Relaxed structures from a DFT study of an N dangling bond (backed by two Al and one Ga) near the interface of Si3N4 on the polar faces of Al0.25Ga0.75N

They can include metastable forms and reference structures, such as a clean host or a free molecule. Learned potentials proposed many of the starting structures, and made any amorphous part.

A reaction's end (Al20Ga55H22N146Si50, net moment 1 μB), relaxed in HSE06:
293
Lattice="11.4786 0 0 -0.4415 11.4701 0 -0.3003 -0.2072 23.7841" pbc="T T T"
H 7.293 10.321 0.02
N 10.199 1.2 0.473
N 0.041 6.633 0.527
N 9.175 4.409 0.673
N 6.992 1.982 0.801
N 3.832 2.718 0.829
N 0.752 3.521 0.832
N 6.089 5.028 0.761
N 4.303 11.077 0.768
N 8.304 7.372 0.915
N 5.247 8.043 0.916
N 2.125 8.905 0.86
N 1.643 0.418 0.972
N 3.099 5.81 0.963
N 7.464 10.424 1.008
N 10.561 9.684 1.074
Ga 8.743 2.502 1.242
Ga 10.137 7.833 1.332
Al 9.231 10.991 1.326
Ga 6.532 0.277 1.422
Ga 3.368 0.9 1.439
Al 0.407 1.677 1.359
Ga 5.687 3.194 1.395
Ga 10.954 4.869 1.391
Ga 7.832 5.574 1.437
Ga 1.788 7.055 1.376
Ga 2.579 4.097 1.456
Al 4.764 6.27 1.453
Ga 6.992 8.632 1.546
Ga 3.907 9.33 1.499
Al 0.867 10.2 1.471
N 0.358 1.759 3.277
N 8.793 2.519 3.251
N 10.966 4.848 3.305
N 10.101 7.832 3.304
N 9.217 10.948 3.25
N 6.525 0.207 3.371
N 3.499 0.96 3.386
N 5.663 3.324 3.354
N 2.576 4.056 3.403
N 7.826 5.548 3.362
N 4.828 6.33 3.374
N 1.735 7.115 3.374
N 3.903 9.322 3.424
N 0.881 10.085 3.37
N 6.95 8.614 3.454
Ga 1.693 0.459 3.93
Ga 10.099 1.25 3.948
Ga 6.999 2.015 3.926
Ga 9.203 4.29 3.949
Al 3.043 5.83 3.919
Ga 10.548 9.649 3.924
Ga 3.907 2.759 3.99
Ga 0.804 3.523 3.965
Al 6.09 5.057 3.973
Ga -0.03 6.606 3.997
Ga 8.329 7.34 3.981
Al 5.219 8.079 4.016
Al 2.149 8.851 4.012
Ga 7.448 10.436 3.976
Ga 4.346 11.146 4.039
N 3.001 5.842 5.848
N 1.697 0.466 5.9
N 10.098 1.229 5.899
N 6.989 1.958 5.899
N 3.897 2.751 5.931
N 0.776 3.545 5.92
N 9.253 4.301 5.899
N 6.109 5.042 5.858
N -0.029 6.557 5.945
N 8.335 7.359 5.916
N 5.194 8.128 5.895
N 2.169 8.849 5.909
N 10.536 9.651 5.881
N 7.422 10.455 5.926
N 4.369 11.13 5.989
Al 6.549 0.214 6.534
Ga 8.762 2.499 6.513
Ga 5.67 3.259 6.532
Ga 2.57 4.052 6.522
Al 10.984 4.801 6.524
Ga 7.875 5.557 6.498
Ga 4.775 6.319 6.515
Al 1.724 7.091 6.494
Ga 10.114 7.874 6.532
Ga 6.977 8.643 6.507
Al 3.898 9.364 6.528
Ga 0.832 10.146 6.546
Ga 9.212 10.916 6.542
Ga 3.456 0.966 6.567
Ga 0.386 1.74 6.561
N 6.538 0.215 8.437
N 10.992 4.788 8.419
N 7.828 5.551 8.433
N 1.727 7.092 8.383
N 6.947 8.624 8.45
N 3.925 9.327 8.416
N 3.425 1 8.528
N 0.417 1.7 8.53
N 8.757 2.501 8.454
N 5.632 3.282 8.49
N 2.612 4.006 8.482
N 4.827 6.313 8.474
N 10.107 7.909 8.474
N 0.847 10.189 8.52
N 9.212 10.913 8.494
Ga 9.199 4.308 9.028
Al 6.107 5.031 9.05
Ga -0.039 6.601 9.024
Ga 8.315 7.357 9.015
Al 5.224 8.087 9.029
Ga 10.088 1.234 9.107
Ga 6.981 1.998 9.091
Al 3.898 2.757 9.103
Ga 0.844 3.514 9.131
Ga 3.023 5.812 9.09
Ga 2.155 8.855 9.108
Ga 7.428 10.407 9.084
Ga 4.312 11.132 9.065
Al 1.718 0.452 9.166
Ga 10.56 9.692 9.189
N 6.127 4.997 10.943
N -0.019 6.639 10.947
N 8.342 7.378 10.922
N 5.211 8.081 10.915
N 3.902 2.763 11.002
N 9.195 4.31 10.95
N 2.964 5.839 11.036
N 7.43 10.408 11.047
N 4.265 11.044 11.005
N 1.687 0.449 11.089
N 10.067 1.293 11.05
N 7.037 1.978 11.061
N 0.82 3.495 11.126
N 2.177 8.804 11.075
N 10.557 9.752 11.208
Ga 10.967 4.862 11.523
Ga 6.465 0.165 11.591
Al 0.353 1.706 11.644
Al 8.786 2.576 11.574
Ga 5.669 3.226 11.627
Ga 7.86 5.616 11.578
Ga 4.782 6.268 11.556
Ga 10.097 7.897 11.601
Ga 6.982 8.592 11.561
Al 3.925 9.261 11.599
Ga 3.475 0.964 11.703
Al 1.667 7.069 11.673
Ga 2.603 4.056 11.781
Ga 9.131 11.025 11.752
Ga 0.942 10.114 11.863
H 0.235 1.507 13.223
H 3.711 1.12 13.286
N 6.095 0.022 13.424
N 8.94 2.943 13.379
N 10.794 5.194 13.45
N 6.973 8.271 13.447
N 8.074 5.762 13.492
N 5.008 6.099 13.452
N 1.385 7.153 13.544
N 9.984 7.807 13.492
N 4.053 8.683 13.55
N 5.57 3.136 13.731
N 2.947 4.278 13.657
N 9.019 0.003 13.804
N 1.573 9.829 13.81
H 6.54 3.392 13.945
H -0.02 4.53 13.873
Si 9.15 4.561 13.925
H 4.258 9.615 13.942
Si 8.388 7.403 14.002
Si 5.483 7.609 14.037
Si -0.221 6.835 14.109
Si 4.547 4.649 14.213
H 0.451 2.65 14.302
Si 2.378 8.343 14.309
H 9.317 10.982 14.356
Si 5.609 1.352 14.451
Si 6.955 11.193 14.486
Si 8.841 1.725 14.563
N 0.554 3.389 15.007
N 7.262 1.389 15.148
Si 2.173 3.906 15.123
Si 0.899 10.604 15.104
N 1.53 0.805 15.374
N 10.675 10.655 15.52
N 9.202 4.314 15.592
N 3.368 2.746 15.705
N 5.683 7.654 15.748
N 8.453 7.846 15.708
N 4.66 0.477 15.766
N 10.101 1.839 15.759
N 6.586 10.18 15.784
N 4.697 4.838 15.945
N -0.394 6.784 15.86
Si 10.616 3.459 16.021
N 2.804 8.045 16
Si -0.095 0.811 16.125
Si 3.025 1.185 16.14
H 9.037 5.104 16.199
N 1.941 5.255 16.252
Si 7.028 8.589 16.285
Si 9.797 7.576 16.737
Si 4.369 7.931 16.741
N 1.278 10.02 16.743
Si 4.53 3.349 16.839
Si 5.266 10.869 16.77
H 6.41 2.059 16.923
Si 0.484 5.752 17.002
Si 3.434 5.398 17.053
Si -0.372 10.2 17.14
Si 2.507 9.161 17.434
N 4.238 9.579 17.366
N 11.064 4.216 17.463
N 5.685 2.365 17.577
H 6.811 6.046 17.679
N -0.15 0.317 17.847
N 2.587 1.361 17.784
N 10.283 8.914 17.765
N 9.4 6.433 17.941
N 4.05 6.706 17.947
N 6.834 0.125 18.026
N 7.073 8.771 18.001
N 3.493 4.01 18.058
H 2.023 0.628 18.183
N 0.596 6.753 18.433
H 8.735 2.152 18.529
Si 7.926 5.992 18.639
Si 7.356 10.365 18.724
Si 2.672 2.735 18.793
Si 10.059 3.896 18.9
Si 5.897 1.285 19.006
N 9.647 2.215 18.969
N 8.352 4.431 19.194
Si 10.563 6.522 19.228
N 2.126 8.839 19.171
Si 10.357 0.689 19.26
N 8.967 10.677 19.337
Si 10.091 9.298 19.457
Si 6.497 8.126 19.565
Si 4.27 6.281 19.667
N 4.976 -0.061 19.807
N 1.299 3.035 19.822
Si 1.603 7.266 19.774
N 10.929 4.984 19.927
N 3.813 2.298 19.976
N 5.42 4.908 20.025
N 2.559 5.862 20.119
N 7.491 6.856 20.087
N 4.891 7.927 20.117
N 6.394 2.488 20.222
N 9.884 7.788 20.17
N 6.633 9.756 20.164
Si 7.101 4.059 20.29
N -0.02 9.913 20.348
N 2.138 0.324 20.355
Si 1.726 10.066 20.394
Si 1.123 4.663 20.464
Si 4.892 3.37 20.61
Si 4.777 9.742 20.646
Si 3.77 0.736 20.652
H -0.372 10.748 20.836
Si 1.126 1.603 20.899
N 10.988 0.933 20.985
Si 8.675 7.369 21.316
H 0.128 8.208 21.324
N 0.689 7.362 21.38
N 3.133 9.891 21.507
Si 7.247 10.076 21.769
N 8.376 0.259 22.021
N 7.345 4.324 22.03
N 0.769 4.829 22.179
N 9.542 6.027 22.205
N 8.137 8.704 22.183
N 5.52 10.149 22.25
H 7.571 0.812 22.332
N 4.063 0.941 22.33
N 4.505 3.644 22.265
Si 9.811 1.243 22.372
N 1.663 2.296 22.391
N 10.106 3.027 22.379
H 5.46 6.139 22.39
Si -0.172 6.24 22.484
H -0.463 9.735 22.486
Si 8.956 4.402 22.683
Si 5.76 4.75 22.789
Si 4.043 10.828 22.8
Si 3.418 2.413 22.892
Si 0.365 3.348 22.892
H 10.632 9.611 23.134
H 1.878 8.703 23.624
H 7.947 7.344 23.691
H 4.979 7.89 23.681

A reaction's end (Al20Ga55H22N146Si50, net moment 1 μB), relaxed in HSE06:
293
Lattice="11.4786 0 0 -0.4415 11.4701 0 -0.3003 -0.2072 23.7841" pbc="T T T"
H 7.252 10.381 0.03
N 0.034 6.622 0.526
N 10.091 1.235 0.726
N 9.163 4.403 0.688
N 6.96 1.979 0.826
N 3.811 2.711 0.817
N 0.751 3.503 0.828
N 6.078 5.021 0.766
N 4.287 11.072 0.764
N 8.294 7.354 0.925
N 5.22 8.035 0.915
N 2.093 8.903 0.866
N 10.53 9.698 0.859
N 1.606 0.416 0.999
N 3.086 5.799 0.966
N 7.453 10.406 1.018
Ga 8.714 2.474 1.311
Ga 10.147 7.841 1.342
Ga 6.515 0.277 1.448
Ga 3.336 0.898 1.439
Al 0.348 1.668 1.39
Ga 5.658 3.185 1.406
Ga 10.945 4.84 1.392
Ga 1.778 7.044 1.382
Al 9.216 11.007 1.411
Ga 2.557 4.084 1.454
Ga 7.824 5.544 1.468
Al 4.749 6.258 1.459
Ga 6.962 8.62 1.545
Ga 3.879 9.329 1.5
Al 0.822 10.196 1.477
N 0.346 1.756 3.315
N 8.752 2.525 3.321
N 10.95 4.838 3.31
N 10.09 7.835 3.293
N 9.201 10.913 3.305
N 6.51 0.198 3.391
N 3.482 0.952 3.388
N 5.638 3.32 3.367
N 2.56 4.05 3.405
N 7.811 5.542 3.384
N 4.814 6.323 3.378
N 1.72 7.107 3.377
N 3.884 9.317 3.425
N 0.847 10.07 3.368
N 6.934 8.603 3.45
Ga 1.674 0.451 3.933
Al 3.029 5.821 3.922
Ga 10.076 1.245 3.959
Ga 6.971 2.013 3.955
Ga 3.885 2.753 3.996
Ga 0.792 3.517 3.979
Ga 9.19 4.285 3.977
Al 6.072 5.05 3.985
Ga -0.045 6.596 3.995
Ga 8.317 7.336 3.984
Al 5.202 8.072 4.018
Al 2.129 8.846 4.011
Ga 10.532 9.636 3.962
Ga 7.429 10.423 3.998
Ga 4.327 11.14 4.045
N 1.687 0.456 5.906
N 10.087 1.223 5.915
N 6.97 1.952 5.924
N 3.883 2.746 5.938
N 0.767 3.543 5.933
N 9.245 4.302 5.923
N 6.098 5.038 5.869
N 2.991 5.837 5.85
N -0.04 6.554 5.945
N 8.327 7.357 5.918
N 5.184 8.124 5.897
N 2.159 8.845 5.909
N 10.529 9.641 5.905
N 7.407 10.447 5.943
N 4.356 11.124 5.995
Al 6.534 0.207 6.545
Ga 8.751 2.495 6.52
Ga 5.655 3.255 6.543
Ga 2.56 4.047 6.528
Al 10.977 4.799 6.535
Ga 7.864 5.556 6.505
Ga 4.764 6.315 6.518
Al 1.715 7.087 6.493
Ga 10.106 7.865 6.544
Ga 6.966 8.636 6.515
Al 3.888 9.359 6.529
Ga 3.444 0.96 6.573
Ga 0.376 1.734 6.564
Ga 0.827 10.141 6.557
Ga 9.201 10.912 6.552
N 6.531 0.21 8.446
N 10.99 4.787 8.428
N 7.822 5.551 8.438
N 1.723 7.088 8.382
N 3.921 9.324 8.418
N 3.421 0.996 8.533
N 0.415 1.696 8.535
N 8.753 2.499 8.462
N 5.626 3.281 8.498
N 2.609 4.003 8.487
N 4.823 6.311 8.477
N 10.103 7.904 8.482
N 6.943 8.619 8.455
N 0.845 10.186 8.528
N 9.208 10.909 8.502
Ga 9.196 4.308 9.028
Ga -0.04 6.598 9.028
Ga 8.311 7.354 9.021
Al 5.221 8.085 9.031
Ga 10.085 1.232 9.108
Ga 6.976 1.995 9.091
Al 3.894 2.754 9.106
Ga 0.842 3.511 9.133
Al 6.103 5.029 9.052
Ga 3.02 5.81 9.09
Ga 2.153 8.85 9.107
Ga 7.424 10.403 9.086
Ga 4.306 11.128 9.069
Al 1.715 0.45 9.172
Ga 10.557 9.689 9.191
N 9.197 4.314 10.95
N 6.131 4.997 10.944
N 8.345 7.377 10.927
N 5.216 8.082 10.916
N 3.904 2.76 11.004
N 2.969 5.839 11.034
N -0.014 6.638 10.95
N 7.433 10.407 11.047
N 4.265 11.042 11.009
N 1.689 0.45 11.095
N 10.069 1.293 11.05
N 7.038 1.976 11.059
N 0.823 3.495 11.129
N 2.183 8.798 11.071
N 10.56 9.751 11.208
Ga 10.97 4.862 11.521
Ga 6.468 0.163 11.587
Al 0.353 1.707 11.645
Al 8.786 2.578 11.566
Ga 5.672 3.225 11.622
Ga 7.862 5.616 11.581
Ga 4.786 6.27 11.551
Ga 10.102 7.897 11.599
Ga 6.987 8.594 11.562
Al 3.929 9.259 11.599
Ga 3.479 0.963 11.708
Al 1.674 7.067 11.67
Ga 9.134 11.025 11.749
Ga 2.609 4.056 11.777
Ga 0.949 10.11 11.854
H 0.228 1.52 13.224
H 3.731 1.126 13.289
N 6.107 0.021 13.421
N 8.938 2.951 13.368
N 10.803 5.196 13.449
N 5.027 6.105 13.444
N 6.99 8.279 13.449
N 8.084 5.768 13.495
N 1.4 7.148 13.543
N 9.998 7.809 13.491
N 4.072 8.679 13.548
N 2.97 4.285 13.649
N 5.59 3.139 13.722
N 9.03 0.003 13.791
N 1.611 9.822 13.785
H 6.562 3.39 13.926
H -0.007 4.534 13.868
Si 9.158 4.564 13.922
H 4.271 9.614 13.937
Si 8.403 7.409 14
Si 5.502 7.612 14.033
Si -0.207 6.837 14.105
Si 4.572 4.653 14.2
H 0.478 2.666 14.288
Si 2.399 8.336 14.302
H 9.336 10.984 14.335
Si 5.627 1.355 14.443
Si 8.854 1.727 14.542
Si 6.97 11.195 14.479
N 0.584 3.395 15.003
N 7.281 1.391 15.139
Si 2.202 3.915 15.117
Si 0.939 10.605 15.071
N 1.568 0.807 15.328
N 10.71 10.649 15.457
N 9.217 4.313 15.59
N 10.13 1.845 15.713
N 3.403 2.758 15.694
N 5.7 7.661 15.745
N 8.473 7.856 15.707
N 4.681 0.484 15.76
N 6.604 10.188 15.784
N 4.734 4.852 15.928
N -0.372 6.792 15.856
Si 10.639 3.463 16.009
N 2.822 8.046 15.997
Si -0.065 0.812 16.057
Si 3.049 1.195 16.117
H 9.066 5.112 16.188
N 1.975 5.261 16.247
Si 7.044 8.597 16.277
Si 9.821 7.588 16.732
Si 4.385 7.944 16.737
N 1.3 10.027 16.715
Si 4.575 3.361 16.82
Si 5.283 10.879 16.768
H 6.449 2.06 16.913
Si 3.474 5.409 17.038
Si 0.516 5.76 16.989
Si -0.357 10.209 17.088
N 11.086 4.239 17.444
Si 2.518 9.172 17.428
N 4.25 9.589 17.363
N 5.727 2.378 17.563
H 6.812 6.078 17.697
N -0.132 0.326 17.763
N 2.599 1.379 17.753
N 10.319 8.929 17.756
N 9.412 6.449 17.938
N 4.079 6.716 17.944
N 6.843 0.13 18.026
N 3.55 4.027 18.044
N 7.087 8.781 17.995
H 2.03 0.652 18.158
H 8.745 2.193 18.324
N 0.625 6.759 18.425
Si 7.94 6.009 18.639
Si 7.389 10.381 18.709
N 9.626 2.24 18.824
Si 2.729 2.749 18.762
Si 10.068 3.91 18.868
Si 5.901 1.303 19.004
Si 10.379 0.743 19.156
N 8.37 4.462 19.207
Si 10.596 6.52 19.209
N 2.123 8.858 19.172
N 8.998 10.704 19.293
Si 6.506 8.15 19.544
Si 10.131 9.334 19.451
Si 4.288 6.284 19.662
N 5.008 -0.082 19.811
N 1.389 3.076 19.794
Si 1.621 7.279 19.774
N 3.905 2.269 19.903
N 10.95 4.981 19.914
N 5.444 4.918 20.029
N 2.584 5.883 20.121
N 7.5 6.887 20.096
N 9.916 7.799 20.147
N 4.909 7.944 20.111
N 6.431 2.491 20.226
N 6.689 9.758 20.169
N 2.178 0.33 20.314
Si 7.128 4.056 20.298
N -0.021 9.916 20.429
Si 1.726 10.08 20.405
Si 1.155 4.669 20.461
Si 3.8 0.731 20.633
Si 4.922 3.371 20.604
Si 4.773 9.74 20.643
N 11.027 1.02 20.762
Si 1.149 1.622 20.819
H -0.361 10.796 20.847
Si 8.73 7.302 21.253
H 0.161 8.223 21.346
N 0.702 7.36 21.388
N 3.143 9.885 21.517
Si 7.221 10.2 21.745
N 7.352 4.33 22.037
N 8.441 0.258 22.07
N 8.194 8.755 22.133
N 0.776 4.81 22.174
N 9.546 6.03 22.203
N 5.531 10.167 22.243
N 4.075 0.946 22.313
N 1.676 2.289 22.343
N 4.503 3.64 22.251
H 7.682 0.866 22.398
Si 10.005 1.152 22.411
N 10.12 3.005 22.396
H 5.466 6.133 22.398
Si -0.149 6.224 22.488
Si 8.962 4.355 22.701
Si 5.76 4.74 22.794
Si 4.038 10.837 22.801
Si 3.405 2.409 22.878
Si 0.36 3.308 22.881
H 8.724 8.88 22.984
H 1.852 8.698 23.63
H 10.369 9.607 23.637
H 7.907 7.149 23.698
H 4.94 7.87 23.68
